Relaxed structures from a DFT study of the 180° domain wall on (10-10) in wurtzite Al0.574Mg0.213Zr0.213N

They can include metastable forms and reference structures, such as a clean host or a free molecule. Learned potentials proposed many of the starting structures, and made any amorphous part.

The alloy with the wall at one place (62 Al, 23 Mg, 108 N and 23 Zr atoms), relaxed in r2SCAN+rVV10:
216
Lattice="10.058 0 0 0 9.8694 0 -0.1518 1.5786 25.6922" pbc="T T T"
N 2.804 2.406 0.782
N 7.753 8.879 0.822
Al 4.74 2.322 0.944
N 2.641 8.813 0.861
N 7.684 2.536 0.962
Al 9.581 2.474 0.998
N 7.837 5.564 1.009
Al 4.667 5.678 1.039
Al 9.783 5.682 1.006
N 2.775 5.768 1.049
Mg 9.894 8.94 0.959
Al 4.565 9.013 1.019
N 0.141 0.918 1.746
Mg 2.24 0.726 1.79
N 5.082 0.719 1.796
Mg 7.164 0.718 1.842
Zr 2.231 3.97 1.844
Al 7.113 4.022 1.884
N 0.139 4.072 1.902
N 5.192 4.051 1.913
Al 2.141 7.343 1.873
N 5.17 7.319 1.907
Zr 7.265 7.338 1.924
N 0.221 7.174 2.049
Zr 10.002 0.72 3.741
Al 9.598 4.093 3.743
N 7.699 4.214 3.701
N 2.788 7.404 3.738
Mg 4.552 0.749 3.75
N 2.861 3.982 3.813
Al 4.767 4.003 3.797
Al 4.692 7.325 3.764
N 7.851 0.52 3.89
N 2.362 0.622 3.853
Al 9.705 7.225 3.87
N 7.813 7.249 3.96
N -0.022 2.545 4.637
N 5.354 8.838 4.593
N 5.247 2.479 4.688
Zr 2.246 5.644 4.715
Al 2.129 8.924 4.719
Zr 7.306 2.356 4.76
N 0.154 5.605 4.762
N 5.178 5.69 4.751
Al 7.129 5.677 4.77
Al 7.237 8.869 4.752
Mg 2.154 2.353 4.867
N 0.25 8.69 4.867
N 7.696 5.607 6.612
Al 9.589 5.576 6.601
N 7.669 8.73 6.619
Al 9.588 8.835 6.617
N 2.724 9.003 6.569
Zr 4.877 8.962 6.593
Mg 4.619 2.439 6.692
Mg 9.789 2.399 6.732
N 7.745 2.517 6.705
N 2.837 5.479 6.696
Al 4.761 5.537 6.678
N 2.481 2.337 6.886
Al 2.03 0.669 7.533
N 5.287 0.726 7.486
N 0.145 7.203 7.472
Al 7.18 7.165 7.513
Mg 7.366 0.749 7.569
Al 2.039 3.972 7.602
Al 7.176 4 7.603
N 0.153 4.215 7.632
Zr 2.26 7.268 7.569
N 0.099 10.32 7.612
N 5.297 4.12 7.663
N 5.191 7.128 7.665
Mg 5.236 0.813 9.446
N 2.118 4.127 9.448
Al 0.218 0.673 9.49
Al 0.218 4.012 9.495
Al 5.354 4.04 9.525
N 7.308 3.97 9.55
Al 5.359 7.144 9.535
N 7.441 7.146 9.454
N 2.183 10.373 9.459
N 7.343 0.846 9.631
Zr -0.012 7.208 9.576
N 2.089 7.369 9.581
N 9.832 2.341 10.22
Zr 2.681 2.402 10.327
Al 7.941 2.417 10.428
N 4.698 2.52 10.364
N 4.79 8.77 10.36
Al 2.799 8.887 10.391
Al 7.751 5.479 10.499
N 4.906 5.643 10.474
Mg 2.82 5.656 10.529
Zr 7.618 9.029 10.508
N 9.669 5.482 10.621
N 9.735 9.019 10.629
Mg 0.022 2.445 12.323
N 2.096 2.445 12.275
Mg 5.402 2.435 12.284
N 7.205 5.518 12.322
Al 5.272 5.556 12.317
N 2.352 8.846 12.294
N 7.601 2.374 12.351
N 2.127 5.762 12.398
Al 0.343 8.897 12.436
Zr 5.007 8.968 12.434
Al 0.312 5.611 12.453
N 7.134 9.109 12.548
N 4.553 0.831 13.335
Mg 2.69 4.079 13.35
N 4.763 4.087 13.252
Al 2.752 7.166 13.315
N 9.781 7.317 13.323
Zr 2.504 0.869 13.367
Al 7.886 3.983 13.353
N 4.755 7.134 13.369
Zr 7.713 7.234 13.368
N 9.911 10.424 13.414
Al 7.954 10.691 13.396
N 9.743 4.184 13.452
N 2.104 7.271 15.061
Al 0.323 4.036 15.212
Zr 5.168 4.011 15.222
N 7.308 4.004 15.198
Al 0.248 7.234 15.23
Al 5.257 7.177 15.246
Mg 5.349 10.608 15.247
N 7.421 10.702 15.171
N 2.185 3.856 15.344
N 7.197 7.127 15.296
Al 0.13 10.586 15.285
N 2.056 10.744 15.424
N 4.63 8.79 15.996
Al 7.797 2.402 16.099
N 9.702 2.397 16.086
N 4.691 5.715 16.143
Al 7.843 5.562 16.244
N 9.801 5.649 16.176
N -0.042 8.902 16.241
Zr 2.545 8.899 16.182
Mg 7.861 8.925 16.153
Al 2.759 2.409 16.31
Mg 2.66 5.6 16.268
N 4.635 2.319 16.363
N 7.262 2.416 18.009
N 7.255 5.51 17.972
Zr 5.116 8.824 18.033
Zr 0.169 2.397 18.091
Al 5.251 2.425 18.107
Mg 5.22 5.549 18.12
Al 0.271 5.655 18.058
Al 0.309 8.834 18.129
N 7.159 8.912 18.07
N 2.222 2.347 18.184
N 2.157 5.596 18.3
N 2.27 8.905 18.29
N 9.649 4.112 18.947
N 9.825 7.259 18.908
Al 7.725 4.093 19.009
Mg 7.732 7.157 19.008
N 4.665 10.669 18.967
N 4.597 7.248 19.092
N 9.835 10.406 19.128
Zr 7.724 10.533 19.07
Al 2.72 10.607 19.09
N 4.677 3.824 19.152
Al 2.807 4.006 19.164
Al 2.731 7.16 19.195
N 7.165 4.093 20.821
Mg 0.224 3.967 20.929
Al 5.249 4.046 20.95
N 2.265 3.942 20.961
Zr 0.016 7.212 20.969
N 2.15 7.241 21.028
Mg 5.346 7.164 20.986
N 7.121 10.439 21.023
Al 0.343 10.554 21.015
N 2.307 10.584 20.96
Zr 5.063 10.604 21.009
N 7.515 7.277 21.12
N 9.763 2.207 21.797
N 4.617 5.522 21.83
Al 2.748 2.429 21.933
Mg 7.694 2.412 21.907
Al 2.777 5.537 21.894
Al 7.762 5.54 21.884
Al 2.667 8.866 21.882
N 4.542 8.861 21.889
Al 7.827 8.933 21.925
N 9.764 9.034 21.974
N 4.704 2.452 22.066
N 9.664 5.545 22.069
N 2.15 5.468 23.712
N 7.229 5.466 23.695
N 2.219 9.02 23.705
N 7.19 9.051 23.704
N 2.199 2.335 23.772
Zr 0.102 2.387 23.785
Mg 5.151 5.533 23.752
Al 0.26 5.593 23.84
Al 0.308 8.927 23.808
N 7.236 2.34 23.947
Al 5.314 2.393 23.926
Zr 5.081 8.962 23.867
Al 2.833 3.958 24.619
Zr 7.599 7.189 24.64
N 9.703 10.452 24.607
Mg 2.572 7.225 24.688
N 9.824 7.295 24.733
Al 2.657 10.585 24.696
Al 7.796 10.584 24.689
N 4.715 3.886 24.776
Al 7.644 3.987 24.77
N 9.604 4.143 24.806
N 4.592 10.705 24.792
N 4.984 7.261 24.924

The alloy with the wall at one place (62 Al, 23 Mg, 108 N and 23 Zr atoms), relaxed in r2SCAN+rVV10:
216
Lattice="10.058 0 0 0 9.8694 0 -0.1518 1.5786 25.6922" pbc="T T T"
N 2.809 2.404 0.784
N 7.757 8.877 0.832
Al 4.745 2.32 0.947
N 2.645 8.811 0.864
N 7.689 2.537 0.967
Al 9.585 2.474 1.001
N 7.842 5.565 1.018
Al 4.673 5.676 1.044
Al 9.788 5.682 1.013
Mg 9.898 8.936 0.966
Al 4.57 9.012 1.022
N 2.78 5.767 1.055
N 0.143 0.916 1.747
Mg 2.244 0.724 1.79
N 5.09 0.718 1.798
Zr 2.239 3.967 1.85
Mg 7.17 0.719 1.853
N 5.2 4.049 1.917
Al 7.118 4.022 1.891
N 0.146 4.072 1.906
Al 2.147 7.343 1.879
N 5.176 7.319 1.909
Zr 7.272 7.338 1.936
N 0.227 7.171 2.061
Zr 10.01 0.725 3.744
Al 9.605 4.099 3.745
N 7.708 4.22 3.707
N 2.795 7.412 3.739
N 2.366 0.628 3.849
Mg 4.561 0.755 3.752
N 2.875 3.981 3.817
Al 4.781 4.005 3.802
Al 4.699 7.33 3.764
N 7.86 0.526 3.906
Al 9.711 7.23 3.886
N 7.823 7.256 3.972
N -0.016 2.553 4.637
N 5.367 8.842 4.593
N 5.265 2.481 4.696
Zr 2.249 5.648 4.708
N 5.196 5.699 4.748
Al 2.134 8.932 4.723
Zr 7.329 2.366 4.775
N 0.157 5.603 4.78
Al 7.147 5.683 4.785
Al 7.248 8.873 4.768
Mg 2.16 2.356 4.867
N 0.251 8.701 4.877
N 7.71 5.613 6.63
Al 9.611 5.573 6.625
N 7.661 8.733 6.649
Al 9.588 8.853 6.63
N 2.733 9.013 6.557
Zr 4.88 8.961 6.587
Mg 4.625 2.439 6.686
Mg 9.858 2.423 6.728
N 7.785 2.539 6.719
N 2.848 5.502 6.675
Al 4.771 5.556 6.66
N 2.446 2.344 6.885
N 5.296 0.722 7.5
N 0.18 7.218 7.463
Al 2.033 0.674 7.58
Mg 7.318 0.782 7.573
Al 7.166 4.008 7.632
Al 7.15 7.157 7.557
Zr 2.264 7.282 7.559
N 0.124 10.33 7.644
Al 2.096 3.988 7.651
N 5.316 4.14 7.654
N 0.226 4.249 7.732
N 5.173 7.135 7.696
Mg 4.688 0.725 9.383
Al 9.698 0.767 9.446
N 2.83 4.102 9.354
Al 4.713 4.057 9.414
N 7.733 7.1 9.416
N 2.582 10.38 9.415
N 7.726 4.005 9.494
Al 9.631 3.98 9.479
Zr 9.81 7.146 9.516
Al 4.639 7.188 9.528
N 7.802 0.855 9.592
N 2.639 7.381 9.558
N 0.187 2.371 10.254
Zr 2.267 2.375 10.289
N 5.197 2.479 10.261
Al 7.071 2.434 10.412
Al 7.114 5.516 10.425
N 5.247 8.781 10.367
Al 2.06 8.943 10.441
Zr 7.295 8.97 10.382
Mg 2.231 5.597 10.545
N 5.209 5.661 10.474
N 0.062 8.987 10.545
N 0.13 5.479 10.572
Mg 4.8 2.42 12.225
N 7.747 5.467 12.238
N 2.685 2.405 12.278
N 7.51 2.368 12.298
Mg 9.626 2.411 12.338
Al 4.628 5.644 12.339
N 2.534 8.836 12.304
Al 9.662 5.473 12.378
N 2.798 5.828 12.435
Zr 4.667 8.807 12.361
Al 9.669 9.012 12.421
N 7.719 9.094 12.426
Al 7.133 3.947 13.241
N 5.221 4.132 13.198
Al 1.946 7.21 13.22
Al 7.107 0.844 13.304
Mg 2.214 4.103 13.324
N 5.369 7.146 13.345
N 9.949 7.27 13.25
N 5.122 10.521 13.262
Zr 2.228 10.674 13.347
N 0.115 4.084 13.403
Zr 7.494 7.194 13.359
N 0.156 10.496 13.367
N 2 7.248 15.071
N 7.412 10.688 15.147
Al 0.358 4.005 15.226
Zr 5.037 4.021 15.237
N 7.231 3.994 15.194
Al 0.136 7.213 15.273
Al 5.367 7.188 15.269
Al 0.068 10.595 15.258
Mg 5.311 10.556 15.315
N 2.282 3.849 15.377
N 7.327 7.129 15.367
N 2.101 10.722 15.428
N 4.613 8.746 16.001
Al 7.777 2.402 16.051
N 9.699 2.394 16.076
N 4.694 5.752 16.136
N 9.793 5.589 16.188
N -0.071 8.924 16.236
Zr 2.522 8.856 16.166
Mg 7.861 8.95 16.164
Al 2.773 2.373 16.337
Al 7.837 5.51 16.252
Mg 2.65 5.632 16.263
N 4.645 2.291 16.379
N 7.274 2.396 18.005
N 7.246 5.484 17.981
Zr 5.094 8.809 18.043
Zr 0.15 2.38 18.092
Al 5.266 2.41 18.117
Mg 5.216 5.54 18.128
Al 0.267 5.632 18.064
Al 0.301 8.832 18.128
N 7.136 8.904 18.076
N 2.206 2.33 18.193
N 2.154 5.586 18.299
N 2.264 8.892 18.282
N 9.821 7.248 18.895
Al 7.721 4.074 19.018
N 9.647 4.094 18.958
Mg 7.726 7.143 18.996
N 4.657 10.658 18.976
N 4.587 7.234 19.102
N 9.828 10.392 19.136
Zr 7.714 10.517 19.079
Al 2.712 10.594 19.094
N 4.673 3.811 19.15
Al 2.801 3.992 19.164
Al 2.72 7.148 19.2
N 7.16 4.08 20.828
Mg 0.223 3.955 20.937
N 2.264 3.933 20.963
Al 5.245 4.035 20.953
Zr 0.005 7.204 20.965
N 2.141 7.232 21.03
Mg 5.346 7.155 20.991
N 7.115 10.43 21.033
Al 0.339 10.544 21.022
N 2.303 10.571 20.965
Zr 5.058 10.593 21.017
N 7.516 7.268 21.117
N 9.761 2.197 21.805
N 4.614 5.513 21.832
Al 2.745 2.421 21.937
Mg 7.693 2.401 21.915
Al 2.775 5.529 21.897
Al 7.76 5.53 21.887
N 4.538 8.848 21.895
Al 2.663 8.855 21.888
Al 7.824 8.923 21.931
N 9.761 9.023 21.979
N 4.7 2.444 22.07
N 9.663 5.539 22.069
N 2.15 5.462 23.714
N 7.23 5.461 23.698
N 2.218 9.013 23.711
N 7.191 9.043 23.711
N 2.199 2.329 23.776
Zr 0.102 2.38 23.793
Mg 5.152 5.527 23.754
Al 0.26 5.588 23.842
Al 0.308 8.919 23.813
Al 5.315 2.387 23.93
Zr 5.081 8.954 23.873
N 7.237 2.333 23.954
Al 2.835 3.953 24.622
Zr 7.599 7.182 24.648
N 9.703 10.443 24.613
Mg 2.571 7.218 24.695
N 9.825 7.288 24.739
Al 2.658 10.579 24.7
Al 7.797 10.577 24.698
N 4.717 3.881 24.778
Al 7.645 3.982 24.775
N 9.605 4.138 24.808
N 4.594 10.699 24.794
N 4.988 7.254 24.929

The alloy with the wall at one place (62 Al, 23 Mg, 108 N and 23 Zr atoms), relaxed in r2SCAN+rVV10:
216
Lattice="10.058 0 0 0 9.8694 0 -0.1518 1.5786 25.6922" pbc="T T T"
N 2.801 2.403 0.783
N 7.752 8.877 0.834
Al 4.737 2.318 0.945
N 2.637 8.809 0.862
N 7.683 2.535 0.969
Al 9.58 2.472 1.001
N 7.834 5.565 1.026
Al 4.667 5.676 1.043
Al 9.781 5.681 1.015
Mg 9.893 8.935 0.965
Al 4.563 9.01 1.019
N 2.774 5.765 1.053
N 0.138 0.915 1.749
Mg 2.239 0.722 1.789
N 5.082 0.715 1.797
Zr 2.233 3.966 1.849
Mg 7.164 0.718 1.853
N 5.194 4.047 1.916
Al 7.112 4.019 1.894
N 0.141 4.069 1.906
Al 2.141 7.341 1.878
N 5.169 7.318 1.91
Zr 7.265 7.339 1.939
N 0.223 7.17 2.062
Zr 10.006 0.721 3.744
Al 9.601 4.094 3.745
N 7.704 4.214 3.71
N 2.791 7.407 3.74
N 2.363 0.623 3.849
Mg 4.558 0.75 3.751
N 2.871 3.978 3.816
Al 4.777 4.001 3.801
Al 4.695 7.326 3.765
N 7.856 0.523 3.907
Al 9.708 7.226 3.886
N 7.82 7.251 3.975
N -0.019 2.548 4.639
N 5.365 8.838 4.594
N 5.263 2.477 4.696
Zr 2.247 5.643 4.709
N 5.194 5.694 4.749
Al 2.131 8.928 4.723
Zr 7.328 2.361 4.778
N 0.154 5.598 4.78
Al 7.145 5.678 4.786
Al 7.247 8.868 4.769
Mg 2.156 2.351 4.865
N 0.248 8.698 4.877
N 7.709 5.606 6.631
Al 9.611 5.567 6.624
Al 9.589 8.845 6.63
N 2.734 9.007 6.557
Zr 4.881 8.956 6.587
Mg 4.622 2.434 6.683
Mg 9.858 2.416 6.731
N 7.786 2.532 6.723
N 2.848 5.493 6.677
Al 4.771 5.548 6.661
N 7.661 8.727 6.65
N 2.443 2.337 6.883
N 5.298 0.719 7.499
N 0.187 7.211 7.457
Al 2.034 0.668 7.581
Mg 7.321 0.774 7.577
Al 7.168 4 7.635
Al 7.149 7.152 7.555
Zr 2.27 7.274 7.558
N 0.125 10.32 7.649
Al 2.094 3.979 7.654
N 5.317 4.131 7.655
N 0.225 4.245 7.737
N 5.171 7.128 7.697
Mg 4.696 0.719 9.379
Al 9.702 0.758 9.449
Al 4.714 4.047 9.414
N 2.832 4.088 9.354
N 7.735 7.093 9.409
N 2.586 10.37 9.417
N 7.725 3.996 9.501
Al 9.632 3.973 9.484
Zr 9.813 7.134 9.508
Al 4.642 7.18 9.53
N 7.805 0.846 9.601
N 2.644 7.369 9.56
N 0.199 2.362 10.249
Zr 2.28 2.366 10.302
N 5.189 2.471 10.276
Al 7.069 2.425 10.423
Al 7.12 5.515 10.425
N 5.27 8.774 10.359
Al 2.056 8.931 10.436
Zr 7.322 8.957 10.395
Mg 2.225 5.58 10.545
N 5.21 5.649 10.474
N 0.129 5.477 10.577
N 0.055 8.968 10.556
Mg 4.808 2.433 12.25
N 7.76 5.508 12.232
N 2.668 2.392 12.304
N 7.529 2.357 12.297
Mg 9.62 2.398 12.306
Al 4.611 5.592 12.323
N 2.549 8.834 12.284
Zr 4.665 8.862 12.333
Al 9.676 5.521 12.393
N 2.777 5.747 12.44
Al 9.689 8.946 12.453
N 7.729 9.047 12.453
N 5.317 4.137 13.223
Al 7.134 0.841 13.324
Al 7.198 3.947 13.253
Al 2.005 7.178 13.254
N 5.266 7.16 13.342
N 0.026 7.259 13.313
N 5.216 10.533 13.27
Zr 2.149 10.649 13.337
N 0.031 4.075 13.403
Mg 2.077 4.073 13.376
Zr 7.347 7.179 13.368
N 0.109 10.475 13.392
N 2.645 7.246 15.006
Al 4.547 7.177 15.125
N 7.708 10.701 15.143
Zr 4.733 3.973 15.198
N 7.635 4.001 15.18
Al 9.593 4.071 15.178
Al 9.593 10.572 15.205
N 2.724 3.851 15.318
N 7.808 7.142 15.319
Al 9.701 7.21 15.331
Mg 4.754 10.634 15.256
N 2.65 10.743 15.332
N 0.094 2.371 16.031
N 4.798 8.771 16.035
Al 7.228 2.385 16.127
N 5.199 5.747 16.058
Mg 7.172 8.926 16.066
Al 2.065 2.416 16.199
N 0.091 5.603 16.169
Mg 2.185 5.572 16.196
Al 7.143 5.593 16.213
N 0.143 8.939 16.18
Zr 2.366 8.906 16.159
N 5.364 2.35 16.321
N 7.201 5.483 18.022
N 2.115 2.345 18.146
Zr -0.003 2.399 18.115
N 7.457 2.382 18.105
Al 0.26 5.648 18.056
Al 0.303 8.837 18.121
Zr 5.01 8.815 18.075
N 7.07 8.886 18.081
Al 5.309 2.42 18.152
Mg 5.145 5.535 18.153
N 2.171 5.582 18.295
N 2.288 8.906 18.282
N 9.81 7.263 18.879
N 9.647 4.153 18.985
Mg 7.714 7.148 18.974
N 4.622 10.712 18.955
N 4.647 3.797 19.146
Al 2.767 3.973 19.137
Al 7.739 4.111 19.058
N 4.553 7.21 19.116
Zr 7.718 10.445 19.112
N 9.824 10.361 19.145
Al 2.674 10.645 19.062
Al 2.703 7.136 19.204
N 7.139 4.09 20.847
Mg 0.223 3.966 20.948
N 2.258 3.932 20.954
Al 5.224 4.039 20.956
Zr -0.019 7.207 20.958
N 2.116 7.232 21.03
Mg 5.337 7.153 20.987
Al 0.335 10.54 21.021
N 2.294 10.582 20.952
Zr 5.026 10.604 21.003
N 7.51 7.274 21.113
N 7.083 10.425 21.054
N 9.746 2.197 21.792
N 4.6 5.518 21.836
Al 2.73 2.424 21.934
Mg 7.675 2.401 21.911
Al 2.76 5.531 21.891
Al 7.747 5.537 21.896
Al 2.648 8.856 21.877
N 4.522 8.853 21.882
Al 7.81 8.923 21.943
N 9.75 9.023 21.983
N 4.686 2.446 22.072
N 9.65 5.546 22.076
N 2.139 5.462 23.713
N 7.219 5.465 23.706
N 2.209 9.014 23.705
N 7.179 9.041 23.719
N 2.184 2.329 23.774
Zr 0.087 2.38 23.785
Mg 5.14 5.528 23.755
Al 0.249 5.592 23.845
Al 0.298 8.918 23.814
Al 5.306 2.387 23.929
Zr 5.067 8.955 23.862
N 7.228 2.334 23.954
Al 2.824 3.953 24.62
N 9.694 10.445 24.612
Mg 2.563 7.22 24.691
Zr 7.584 7.184 24.658
N 9.815 7.29 24.745
Al 2.648 10.579 24.697
Al 7.787 10.578 24.7
N 4.707 3.88 24.778
Al 7.636 3.983 24.776
N 9.597 4.137 24.807
N 4.585 10.698 24.791
N 4.981 7.258 24.927
